Relaxed structures from a DFT study of C substituting for Si at the coincidence interface of B20 CoSi(001) with O-terminated α-quartz SiO2(0001)

They can include metastable forms and reference structures, such as a clean host or a free molecule. Learned potentials proposed many of the starting structures, and made any amorphous part.

A periodic cell (CCo81O84Si115, net moment 23 μB), relaxed in r2SCAN with the first 53 atoms held:
281
Lattice="8.7644 0 0 -4.3822 17.5288 0 0.4487 0.4788 22.386" pbc="T T T"
Si 4.961 2.106 0.055
Si 5.24 7.024 0.192
Co 1.742 8.999 0.379
Si 0.798 11.449 0.407
Si 0.875 2.585 0.453
Si -3.545 15.672 0.505
Si 0.904 15.664 0.513
Co 1.72 0.313 0.612
Co 6.08 4.742 0.554
Co 1.71 4.808 0.555
Si 0.775 6.864 0.585
Co 6.117 9.206 0.722
Co 1.696 13.531 0.729
Co 6.09 0.322 0.773
Co -2.66 13.545 0.801
Si -0.496 4.602 1.247
Si 8.269 0.207 1.279
Si -0.508 8.976 1.32
Si 3.877 13.313 1.329
Si 3.868 0.141 1.441
Co 3.057 2.437 1.383
Si 3.843 4.599 1.356
Co -1.408 6.84 1.446
Co 3.075 6.915 1.446
Si 3.875 9.056 1.356
Co -1.292 11.284 1.366
Si -0.504 13.457 1.439
Co 7.423 2.461 1.516
Co 2.893 11.208 1.535
Co -1.381 15.606 1.588
Co 3.031 15.618 1.562
Si 5.923 9.866 20.24
Si 1.779 1.91 20.289
Si 1.935 6.838 20.293
Si 1.665 12.05 20.29
Si -2.712 14.77 20.303
Si 1.408 17.558 20.334
Si 5.902 5.007 20.362
O 5.599 11.293 20.96
O 2.257 5.487 21.055
O 2.32 0.68 21.152
O 5.605 1.396 21.216
O 0.958 2.953 21.24
O -2.026 13.551 21.185
O 5.63 6.295 21.336
O 5.339 15.816 21.296
O 1.158 16.252 21.252
O 1.503 8 21.426
O 6.083 8.739 21.401
O 1.635 10.843 21.438
O 1.351 13.187 21.415
O 6.093 3.86 21.544
Si -2.283 12.115 22.076
Co 0.817 1.563 2.693
Si 1.701 3.797 2.692
Si 6.029 3.767 2.681
Co 0.806 5.923 2.73
Co 5.169 5.912 2.717
Si 6.026 8.146 2.746
Si 1.686 8.169 2.706
Co 0.772 10.271 2.669
Co 5.179 1.569 2.756
Co 5.174 10.331 2.796
Si -2.736 12.508 2.771
Si 1.654 12.555 2.789
Co 5.153 14.698 2.81
Si -2.723 16.944 2.788
Si 1.679 16.927 2.801
Co 0.787 14.71 2.852
Si -1.341 5.956 3.535
Si -1.367 10.34 3.534
Si 3.031 1.58 3.563
Si 7.435 1.584 3.563
Co -0.422 3.709 3.639
Co 3.928 3.708 3.62
Si 3.041 5.966 3.553
Co -0.439 8.104 3.634
Co 3.929 8.098 3.648
Si 3.032 10.339 3.585
Si 3.04 14.73 3.622
Co -0.45 12.459 3.665
Co 3.915 12.48 3.717
Si -1.354 14.725 3.653
Co -0.449 16.854 3.728
Co 3.935 16.87 3.707
Co 6.127 0.271 4.928
Co 1.735 4.631 4.885
Co 6.122 4.62 4.855
Si 0.856 6.765 4.949
Co 1.719 9.037 4.891
Co 6.088 9.016 4.906
Co 1.728 0.256 4.951
Si 0.875 2.396 4.961
Si 5.223 2.402 4.956
Si 5.234 6.757 4.95
Si 0.83 11.145 4.978
Si 5.241 11.163 5
Co -2.672 13.433 4.951
Co 1.74 13.405 4.954
Si 0.859 15.557 5.033
Si -3.521 15.557 5.053
Si 8.248 0.231 5.822
Co 3.004 2.42 5.841
Co 7.353 2.466 5.796
Si -0.511 4.601 5.756
Si 3.864 4.573 5.763
Co -1.389 6.815 5.786
Co 2.99 6.819 5.813
Si -0.549 8.975 5.765
Si 3.852 8.953 5.788
Si -0.522 13.327 5.788
Si 3.855 13.365 5.847
Si 3.829 0.174 5.856
Co -1.392 11.209 5.857
Co 2.932 11.235 5.868
Co 2.977 15.64 5.892
Co -1.374 15.506 6.082
Co 0.764 1.543 7.118
Co 5.182 1.495 7.066
Si 1.687 3.737 7.138
Co 0.824 5.896 7.097
Co 5.181 5.885 7.082
Si 6.048 8.134 7.123
Co 0.812 10.221 7.082
Co 5.131 10.284 7.109
Co 0.854 14.667 7.124
Si 6.077 3.728 7.214
Si 1.687 8.111 7.162
Si -2.739 12.555 7.185
Co 5.115 14.707 7.193
Si -2.764 16.947 7.194
Si 1.684 16.959 7.318
Si 1.651 12.444 7.445
C -0.916 14.631 7.729
Si 7.45 5.988 7.947
Si 7.365 1.566 7.954
Co 3.926 3.71 7.969
Co -0.426 3.779 7.963
Si 3.031 5.941 7.953
Co -0.457 8.094 7.952
Si 2.996 10.287 7.966
Co 3.91 12.462 8.003
Co -0.588 12.71 7.971
Si 2.984 14.69 7.998
Si 3.134 1.579 8.055
Co 3.891 8.07 8.068
Si -1.239 10.45 8.066
Co 3.871 16.927 8.081
Co -0.478 16.765 8.164
Co 1.702 0.343 9.247
Co 6.133 9.067 9.175
Co 1.713 4.615 9.3
Co 6.165 4.714 9.253
Co -2.781 13.364 9.329
Si 5.305 6.82 9.35
Co 1.725 8.945 9.367
Si -2.424 15.616 9.411
Si 0.708 2.39 9.521
Si 0.818 6.806 9.453
Si 5.231 11.129 9.472
Co 0.653 11.181 9.451
Co -0.397 14.593 9.489
Co 1.664 16 9.485
Co 5.578 0.768 9.631
Co 1.938 13.43 9.595
Co 7.198 2.662 9.857
Si 4.034 4.717 9.934
Co 4.135 15.253 9.859
Si -0.52 9.111 10.024
Co 2.942 11.108 10.004
Co -1.329 6.987 10.137
Si 7.846 0.3 10.219
Co 3.025 2.447 10.219
Si -0.495 4.729 10.198
Co 2.967 6.694 10.235
Si 4.006 9.067 10.158
Si -1.01 12.469 10.358
Si -0.766 17.54 10.473
Si 4.077 12.981 10.552
Si 5.737 2.134 11.408
Si 1.894 5.126 11.442
Si 1.621 10.044 11.427
Si 1.569 14.754 11.351
O 4.023 8.081 11.574
O 3.887 17.706 11.826
O 0.209 4.962 11.917
O 4.281 2.781 11.969
O 7.107 6.796 12.011
O -1.271 12.155 11.966
O -1.085 17.018 12.021
O 0.132 9.989 12.189
O 4.343 12.857 12.182
O 0.23 14.808 12.295
O 2.709 14.862 12.531
O 6.512 1.866 12.837
O 2.541 4.527 12.811
O 2.461 9.693 12.807
Si -0.696 5.993 12.956
Si 3.601 8.591 13.085
Si -0.591 11.168 13.054
Si -0.449 16.018 13.134
Si 7.88 1.022 13.155
Si 3.661 3.483 13.327
Si 3.677 13.813 13.296
O 0.339 1.982 13.628
O 0.449 6.859 13.693
O 4.833 9.272 13.832
O 0.469 12.019 13.914
O 7.361 5.003 14.017
O 3.012 7.379 13.973
O -1.601 10.403 14.023
O 4.796 14.694 14.009
O 0.614 16.886 13.974
O 4.802 4.272 14.108
O 2.926 2.348 14.19
O -1.468 15.32 14.158
O 2.912 12.896 14.373
O 3.145 17.559 14.376
Si 1.455 2.036 14.811
Si 1.628 7.072 14.771
Si 6.022 9.641 14.845
Si 6.14 4.562 14.97
Si 1.594 12.266 15.043
Si -2.69 14.664 14.969
Si 1.764 17.108 15.082
O 1.513 0.59 15.503
O 6.559 8.279 15.54
O -2.401 13.151 15.483
O 1.829 5.737 15.639
O 6.546 3.212 15.744
O 1.242 8.32 15.716
O 1.991 10.866 15.733
O 2.073 15.717 15.832
O 1.123 3.194 15.885
O 5.814 5.761 15.999
O 5.52 10.665 15.989
O 5.651 0.733 16.105
O 1.031 13.302 16.155
O -3.028 15.556 16.259
Si 1.496 9.622 16.629
Si 5.871 12.108 16.629
Si 1.428 4.567 16.68
Si 6.098 7.203 16.663
Si -3.035 17.093 16.736
Si 5.994 2.14 16.828
Si 1.464 14.676 16.904
O 4.719 7.709 17.333
O 4.508 12.615 17.326
O 0.106 10.023 17.352
O 4.664 2.735 17.511
O 0.075 4.958 17.469
O 4.315 17.317 17.484
O 0.152 15.34 17.555
O 2.675 4.433 17.691
O 2.634 9.311 17.723
O -1.698 11.944 17.717
O -1.734 17.282 17.67
O 7.267 7.061 17.773
O 7.158 1.921 17.921
O 2.606 14.35 18.006
Si 3.813 8.474 18.425
Si -0.634 10.96 18.435
Si 3.767 3.6 18.54
Si -0.539 5.999 18.544
Si 3.774 13.374 18.547
Si -0.681 16.373 18.487
Si 8.146 0.832 18.597
O 0.695 1.561 19.139
O 0.341 17.443 19.133
O 4.73 9.532 19.233
O 0.462 11.849 19.233
O 4.745 4.643 19.326
O 0.661 6.777 19.271
O 4.904 14.193 19.336
O 3.198 7.412 19.455
O -1.429 10 19.47
O 3.054 12.275 19.515
O -1.498 15.44 19.509
O 3.045 2.639 19.583
O 7.307 5.189 19.607
O 2.913 17.575 19.727

A periodic cell (CCo81O84Si115, net moment 22.4 μB), relaxed in r2SCAN with the first 53 atoms held:
281
Lattice="8.7644 0 0 -4.3822 17.5288 0 0.4487 0.4788 22.386" pbc="T T T"
Si 4.961 2.106 0.055
Si 5.24 7.024 0.192
Co 1.742 8.999 0.379
Si 0.798 11.449 0.407
Si 0.875 2.585 0.453
Si -3.545 15.672 0.505
Si 0.904 15.664 0.513
Co 1.72 0.313 0.612
Co 6.08 4.742 0.554
Co 1.71 4.808 0.555
Si 0.775 6.864 0.585
Co 6.117 9.206 0.722
Co 1.696 13.531 0.729
Co 6.09 0.322 0.773
Co -2.66 13.545 0.801
Si -0.496 4.602 1.247
Si 8.269 0.207 1.279
Si -0.508 8.976 1.32
Si 3.877 13.313 1.329
Si 3.868 0.141 1.441
Co 3.057 2.437 1.383
Si 3.843 4.599 1.356
Co -1.408 6.84 1.446
Co 3.075 6.915 1.446
Si 3.875 9.056 1.356
Co -1.292 11.284 1.366
Si -0.504 13.457 1.439
Co 7.423 2.461 1.516
Co 2.893 11.208 1.535
Co -1.381 15.606 1.588
Co 3.031 15.618 1.562
Si 5.923 9.866 20.24
Si 1.779 1.91 20.289
Si 1.935 6.838 20.293
Si 1.665 12.05 20.29
Si -2.712 14.77 20.303
Si 1.408 17.558 20.334
Si 5.902 5.007 20.362
O 5.599 11.293 20.96
O 2.257 5.487 21.055
O 2.32 0.68 21.152
O 5.605 1.396 21.216
O 0.958 2.953 21.24
O -2.026 13.551 21.185
O 5.63 6.295 21.336
O 5.339 15.816 21.296
O 1.158 16.252 21.252
O 1.503 8 21.426
O 6.083 8.739 21.401
O 1.635 10.843 21.438
O 1.351 13.187 21.415
O 6.093 3.86 21.544
Si -2.283 12.115 22.076
Co 0.815 1.567 2.696
Co 5.181 1.574 2.749
Si 1.7 3.799 2.693
Si 6.032 3.77 2.684
Co 0.805 5.925 2.732
Co 5.17 5.913 2.72
Si 6.023 8.147 2.747
Si 1.685 8.172 2.71
Co 0.77 10.274 2.669
Co 5.172 10.33 2.792
Si -2.738 12.51 2.775
Si 1.655 12.558 2.797
Co 5.147 14.695 2.805
Si -2.722 16.946 2.781
Si 1.688 16.933 2.812
Co 0.789 14.711 2.853
Si -1.34 5.961 3.537
Si -1.37 10.343 3.528
Si 3.038 1.589 3.559
Si 7.433 1.579 3.57
Co -0.425 3.71 3.642
Co 3.93 3.712 3.623
Si 3.04 5.97 3.554
Co -0.44 8.108 3.635
Co 3.922 8.101 3.646
Si 3.027 10.337 3.585
Si -1.361 14.729 3.647
Si 3.032 14.736 3.633
Co -0.455 12.468 3.667
Co 3.906 12.481 3.706
Co -0.433 16.872 3.714
Co 3.942 16.884 3.682
Co 1.727 0.279 4.931
Co 1.736 4.635 4.885
Co 6.126 4.627 4.858
Si 5.234 6.764 4.948
Co 1.704 9.045 4.908
Co 6.089 9.015 4.904
Co -2.669 13.407 4.949
Co 6.114 0.284 4.951
Si 0.873 2.402 4.967
Si 5.23 2.404 4.958
Si 0.854 6.77 4.954
Si 0.829 11.159 4.985
Si 5.231 11.165 4.98
Co 1.718 13.393 4.958
Si -3.547 15.558 5.02
Si 0.844 15.554 5.071
Si 8.239 0.204 5.835
Co 3.013 2.428 5.844
Co 7.355 2.465 5.805
Si -0.508 4.608 5.752
Si 3.865 4.58 5.763
Co -1.386 6.837 5.797
Co 2.983 6.826 5.817
Si -0.538 8.985 5.764
Si 3.85 8.952 5.781
Co -1.39 11.242 5.819
Si -0.501 13.354 5.821
Si 3.847 13.37 5.829
Si 3.84 0.204 5.853
Co 2.929 11.225 5.861
Co -1.4 15.617 5.863
Co 2.969 15.618 5.879
Co 0.769 1.54 7.1
Co 5.204 1.499 7.086
Si 1.684 3.736 7.138
Co 0.823 5.903 7.103
Co 5.181 5.893 7.081
Si 6.03 8.135 7.129
Co 0.779 10.259 7.132
Co 5.137 10.291 7.102
Si 6.08 3.727 7.211
Si 1.669 8.122 7.183
Si -2.744 12.531 7.197
Co 0.783 14.646 7.216
Co 5.139 14.707 7.162
Si -2.728 16.937 7.229
Si 1.654 16.929 7.338
Si 1.642 12.478 7.394
Si 3.03 5.942 7.95
Si 7.443 5.972 7.928
Si 2.995 10.262 7.93
Si -1.384 10.391 7.878
Si -1.405 14.624 7.851
Si 7.395 1.526 7.973
Co 3.933 3.717 7.971
Co -0.433 3.776 7.95
Co -0.491 8.116 8.037
Co 3.887 12.466 7.99
Si 2.968 14.697 7.957
Si 3.148 1.586 8.05
Co 3.906 8.067 8.069
Co 3.891 16.92 8.111
Co -0.508 12.502 8.198
Co -0.515 16.812 8.245
Co 6.175 9.082 9.235
Co 1.701 0.446 9.259
Co 1.703 4.621 9.295
Co 6.164 4.717 9.255
Co -2.821 13.435 9.334
Si 5.266 6.795 9.374
Co 1.743 8.937 9.368
Si 5.17 11.14 9.447
Si 0.686 2.432 9.531
Si 0.829 6.783 9.456
Co 1.727 16.006 9.471
Co 5.442 0.872 9.631
Co 1.92 13.41 9.578
Si -2.625 15.766 9.613
Co 7.149 2.668 9.846
C -0.805 8.669 9.822
Co -0.182 10.41 9.814
Co -0.297 14.557 9.807
Si 4.026 4.716 9.943
Co 2.864 11.126 9.949
Co 4.029 15.092 9.868
Co -1.349 6.995 10.112
Co 3.03 2.504 10.217
Si -0.503 4.699 10.199
Co 2.962 6.697 10.236
Si 3.97 9.061 10.151
Si 3.219 17.669 10.203
Si -1.244 12.447 10.451
Si -0.844 17.644 10.514
Si 3.995 12.938 10.62
Si 1.635 14.79 11.328
Si 5.7 2.164 11.424
Si 1.881 5.13 11.44
Si 1.719 10.126 11.452
O 4.003 8.115 11.59
O 3.805 17.699 11.764
O 0.19 4.967 11.91
O 4.266 2.834 11.994
O 7.097 6.815 11.999
O 0.16 10.341 11.956
O -1.429 12.289 12.094
O 0.158 14.885 12.098
O -1.142 17.096 12.06
O 4.317 12.836 12.239
O 2.605 14.796 12.645
O 6.486 1.867 12.842
O 2.511 4.555 12.827
Si -0.713 6.005 12.945
O 2.363 9.626 12.877
Si 7.851 1.004 13.117
Si 3.578 8.583 13.112
Si -0.626 11.264 13.056
Si -0.482 16.024 13.082
Si 3.63 3.513 13.349
Si 3.645 13.78 13.357
O 0.326 1.942 13.594
O 0.447 6.854 13.687
O 4.812 9.299 13.827
O -1.531 10.293 13.949
O 7.33 5.018 14.002
O 3.024 7.357 14.002
O 0.42 12.072 13.967
O 0.614 16.812 13.951
O 4.765 4.294 14.146
O 4.756 14.687 14.052
O -1.483 15.26 14.075
O 2.896 2.361 14.19
O 3.13 17.527 14.333
O 2.912 12.844 14.438
Si 1.425 2.021 14.794
Si 1.623 7.042 14.774
Si 6.05 9.616 14.806
Si 6.129 4.56 14.973
Si -2.686 14.647 14.95
Si 1.569 12.253 15.089
Si 1.759 17.077 15.057
O 1.501 0.576 15.488
O 6.549 8.245 15.506
O -2.388 13.138 15.466
O 1.816 5.696 15.624
O 6.542 3.196 15.72
O 1.233 8.274 15.74
O 1.941 10.829 15.734
O 2.077 15.701 15.832
O 1.074 3.17 15.874
O 5.587 10.66 15.947
O 5.823 5.739 16.03
O 5.639 0.718 16.06
O 1.03 13.288 16.208
O -2.962 15.55 16.245
Si 1.478 9.584 16.642
Si 5.893 12.098 16.619
Si 1.415 4.535 16.673
Si 6.104 7.194 16.662
Si -3.013 17.084 16.729
Si 5.998 2.116 16.801
Si 1.478 14.675 16.924
O 4.73 7.711 17.334
O 4.524 12.587 17.323
O 0.095 9.985 17.372
O 4.683 2.712 17.512
O 0.077 4.945 17.478
O 4.342 17.279 17.495
O 0.173 15.346 17.577
O 2.678 4.39 17.664
O 2.636 9.3 17.722
O -1.682 11.939 17.71
O -1.712 17.294 17.657
O 7.283 7.069 17.763
O 7.175 1.879 17.874
O 2.637 14.351 18.005
Si 3.818 8.469 18.427
Si -0.63 10.95 18.44
Si 3.777 3.582 18.531
Si -0.535 5.999 18.541
Si 3.791 13.356 18.543
Si -0.676 16.381 18.491
Si 8.157 0.81 18.588
O 0.694 1.556 19.138
O 0.338 17.455 19.137
O 4.733 9.534 19.229
O 0.469 11.844 19.227
O 4.748 4.632 19.32
O 0.666 6.778 19.265
O 4.918 14.177 19.331
O 3.203 7.408 19.457
O -1.428 10.001 19.478
O 3.056 12.268 19.511
O -1.506 15.45 19.504
O 3.047 2.632 19.58
O 7.305 5.197 19.605
O 2.911 17.57 19.72

A periodic cell (CCo81O84Si115, net moment 22.7 μB), relaxed in r2SCAN with the first 53 atoms held:
281
Lattice="8.7644 0 0 -4.3822 17.5288 0 0.4487 0.4788 22.386" pbc="T T T"
Si 4.961 2.106 0.055
Si 5.24 7.024 0.192
Co 1.742 8.999 0.379
Si 0.798 11.449 0.407
Si 0.875 2.585 0.453
Si -3.545 15.672 0.505
Si 0.904 15.664 0.513
Co 1.72 0.313 0.612
Co 6.08 4.742 0.554
Co 1.71 4.808 0.555
Si 0.775 6.864 0.585
Co 6.117 9.206 0.722
Co 1.696 13.531 0.729
Co 6.09 0.322 0.773
Co -2.66 13.545 0.801
Si -0.496 4.602 1.247
Si 8.269 0.207 1.279
Si -0.508 8.976 1.32
Si 3.877 13.313 1.329
Si 3.868 0.141 1.441
Co 3.057 2.437 1.383
Si 3.843 4.599 1.356
Co -1.408 6.84 1.446
Co 3.075 6.915 1.446
Si 3.875 9.056 1.356
Co -1.292 11.284 1.366
Si -0.504 13.457 1.439
Co 7.423 2.461 1.516
Co 2.893 11.208 1.535
Co -1.381 15.606 1.588
Co 3.031 15.618 1.562
Si 5.923 9.866 20.24
Si 1.779 1.91 20.289
Si 1.935 6.838 20.293
Si 1.665 12.05 20.29
Si -2.712 14.77 20.303
Si 1.408 17.558 20.334
Si 5.902 5.007 20.362
O 5.599 11.293 20.96
O 2.257 5.487 21.055
O 2.32 0.68 21.152
O 5.605 1.396 21.216
O 0.958 2.953 21.24
O -2.026 13.551 21.185
O 5.63 6.295 21.336
O 5.339 15.816 21.296
O 1.158 16.252 21.252
O 1.503 8 21.426
O 6.083 8.739 21.401
O 1.635 10.843 21.438
O 1.351 13.187 21.415
O 6.093 3.86 21.544
Si -2.283 12.115 22.076
Co 0.813 1.567 2.694
Co 5.179 1.572 2.747
Si 1.699 3.799 2.689
Si 6.031 3.771 2.679
Co 0.805 5.927 2.728
Co 5.169 5.916 2.713
Si 6.026 8.15 2.745
Si 1.687 8.174 2.706
Co 0.77 10.277 2.67
Co 5.178 10.335 2.794
Si -2.733 12.513 2.78
Si 1.661 12.559 2.802
Co 5.147 14.695 2.804
Si -2.726 16.944 2.78
Si 1.689 16.931 2.813
Co 0.795 14.711 2.859
Si -1.341 5.96 3.532
Si -1.365 10.351 3.54
Si 3.035 1.591 3.556
Si 7.432 1.576 3.566
Co -0.426 3.712 3.635
Co 3.927 3.715 3.615
Si 3.04 5.97 3.551
Co -0.438 8.109 3.634
Co 3.927 8.102 3.644
Si 3.039 10.345 3.587
Si -1.356 14.731 3.646
Si 3.039 14.732 3.643
Co -0.448 12.468 3.682
Co 3.915 12.484 3.724
Co -0.43 16.873 3.719
Co 3.936 16.871 3.69
Co 6.123 4.627 4.849
Co 1.72 0.283 4.923
Si 5.228 2.412 4.942
Co 1.733 4.635 4.881
Si 0.856 6.77 4.947
Si 5.234 6.763 4.942
Co 1.718 9.049 4.89
Co 6.096 9.017 4.902
Co -2.657 13.412 4.946
Co 6.113 0.284 4.956
Si 0.87 2.406 4.96
Si 0.839 11.166 4.991
Si 5.254 11.174 4.998
Co 1.732 13.396 4.968
Si -3.547 15.551 5.026
Si 0.858 15.553 5.079
Si -0.511 4.608 5.748
Si 3.828 0.222 5.844
Si 8.246 0.208 5.817
Co 3.004 2.437 5.838
Co 7.356 2.474 5.793
Si 3.861 4.58 5.757
Co -1.389 6.819 5.781
Co 2.987 6.822 5.809
Si -0.542 8.981 5.766
Si 3.856 8.953 5.783
Si -0.494 13.384 5.84
Co -1.398 15.624 5.847
Co -1.371 11.225 5.864
Co 2.955 11.227 5.869
Si 3.847 13.38 5.872
Co 2.992 15.619 5.973
Co 0.747 1.536 7.099
Co 5.194 1.546 7.066
Si 1.678 3.738 7.139
Co 0.817 5.898 7.093
Co 5.176 5.887 7.073
Si 6.043 8.126 7.116
Co 0.82 10.232 7.088
Co 5.142 10.276 7.103
Si 6.075 3.744 7.201
Si 1.684 8.112 7.162
Si -2.707 12.53 7.186
Co 5.19 14.699 7.157
Si -2.712 16.951 7.211
Co 0.882 14.708 7.252
Si 1.611 17.012 7.288
Si 1.688 12.512 7.36
Si 7.38 1.558 7.948
Si 3.022 5.935 7.949
Si 7.443 5.982 7.941
Si -1.382 14.713 7.885
C 2.659 15.34 7.872
Si 3.128 1.587 8.049
Co 3.92 3.717 7.969
Co -0.436 3.774 7.955
Co -0.46 8.086 7.952
Si 2.995 10.278 7.965
Si -1.248 10.402 8.043
Co 3.935 12.434 8.014
Co 3.886 8.056 8.059
Co -0.491 12.599 8.081
Co 3.868 16.882 8.136
Co -0.505 16.875 8.174
Co 1.659 0.404 9.245
Co 6.147 4.712 9.249
Co 6.119 9.045 9.176
Co 3.739 14.635 9.192
Co 1.693 4.62 9.297
Si 5.289 6.806 9.346
Co -2.754 13.392 9.303
Co 1.729 8.914 9.378
Co 1.723 16.045 9.399
Si 0.678 2.415 9.534
Si 0.803 6.795 9.459
Co 0.636 11.073 9.52
Si 5.229 11.095 9.467
Si -3.07 15.711 9.489
Co 5.389 0.905 9.618
Co 1.793 13.247 9.632
Co 7.146 2.658 9.843
Co -0.251 14.609 9.807
Si 4.016 4.716 9.938
Si -0.542 9.066 10.033
Co 2.944 11.042 10.025
Co -1.348 6.965 10.135
Si 7.596 0.254 10.189
Co 3.01 2.48 10.214
Si -0.517 4.715 10.198
Co 2.954 6.682 10.241
Si 4.004 9.021 10.165
Si -1.01 12.435 10.405
Si -0.892 17.584 10.471
Si 4.044 12.879 10.572
Si 1.697 14.879 11.27
Si 5.677 2.178 11.416
Si 1.868 5.121 11.444
Si 1.59 10.025 11.466
O 4.017 8.044 11.585
O 3.775 17.695 11.752
O 0.18 4.947 11.915
O 4.252 2.855 11.99
O 7.079 6.779 12.01
O -1.306 12.11 11.999
O 0.203 14.893 12.045
O -1.175 17.043 12.02
O 4.375 12.956 12.178
O 0.14 9.961 12.285
O 2.639 14.871 12.601
O 6.469 1.878 12.829
O 2.497 4.558 12.838
O 2.483 9.688 12.814
Si -0.725 5.978 12.956
Si -0.488 15.989 13.045
Si 7.83 1.005 13.106
Si 3.602 8.567 13.093
Si -0.601 11.154 13.102
Si 3.656 13.841 13.317
Si 3.616 3.514 13.355
O 0.31 1.934 13.588
O 0.423 6.838 13.699
O 4.843 9.236 13.838
O 0.445 12.05 13.934
O 0.577 16.801 13.937
O 7.321 4.987 14.007
O 2.992 7.365 13.98
O -1.472 15.181 14.023
O -1.607 10.405 14.085
O 4.745 14.722 14.075
O 2.882 2.348 14.177
O 4.746 4.287 14.165
O 3.097 17.531 14.319
O 2.915 12.859 14.355
Si 1.41 2.019 14.787
Si 1.607 7.054 14.774
Si 6.01 9.618 14.872
Si -2.676 14.627 14.939
Si 6.118 4.548 14.983
Si 1.595 12.256 15.046
Si 1.727 17.074 15.039
O 1.48 0.581 15.495
O -2.425 13.108 15.455
O 1.812 5.719 15.639
O 6.559 8.257 15.556
O 6.532 3.184 15.727
O 1.223 8.299 15.724
O 1.978 10.842 15.716
O 2.065 15.708 15.821
O 1.071 3.184 15.854
O 5.604 0.713 16.043
O 5.827 5.736 16.033
O 5.484 10.633 16.015
O 1.058 13.288 16.173
O -2.896 15.548 16.233
Si 1.49 9.606 16.626
Si 5.857 12.086 16.625
Si 1.417 4.538 16.67
Si 6.103 7.184 16.683
Si -2.997 17.076 16.728
Si 5.991 2.095 16.799
Si 1.473 14.673 16.909
O 4.723 7.694 17.346
O 4.503 12.618 17.324
O 0.109 10.016 17.359
O 4.691 2.698 17.53
O 0.081 4.934 17.486
O 4.364 17.239 17.513
O 0.16 15.332 17.561
O 2.685 4.38 17.653
O 2.638 9.301 17.712
O -1.701 11.933 17.702
O -1.699 17.306 17.655
O 7.184 1.837 17.849
O 7.277 7.052 17.786
O 2.618 14.365 18.011
Si 3.815 8.471 18.427
Si -0.634 10.959 18.434
Si 3.779 3.58 18.532
Si 3.776 13.374 18.548
Si -0.673 16.375 18.483
Si 8.167 0.785 18.587
Si -0.532 5.985 18.552
O 0.695 1.551 19.136
O 0.348 17.442 19.131
O 4.73 9.534 19.232
O 0.459 11.851 19.233
O 4.748 4.636 19.318
O 0.667 6.772 19.269
O 4.907 14.186 19.339
O 3.199 7.415 19.46
O -1.43 10.002 19.47
O 3.052 12.274 19.511
O -1.509 15.449 19.497
O 3.046 2.638 19.585
O 7.313 5.181 19.617
O 2.915 17.567 19.728
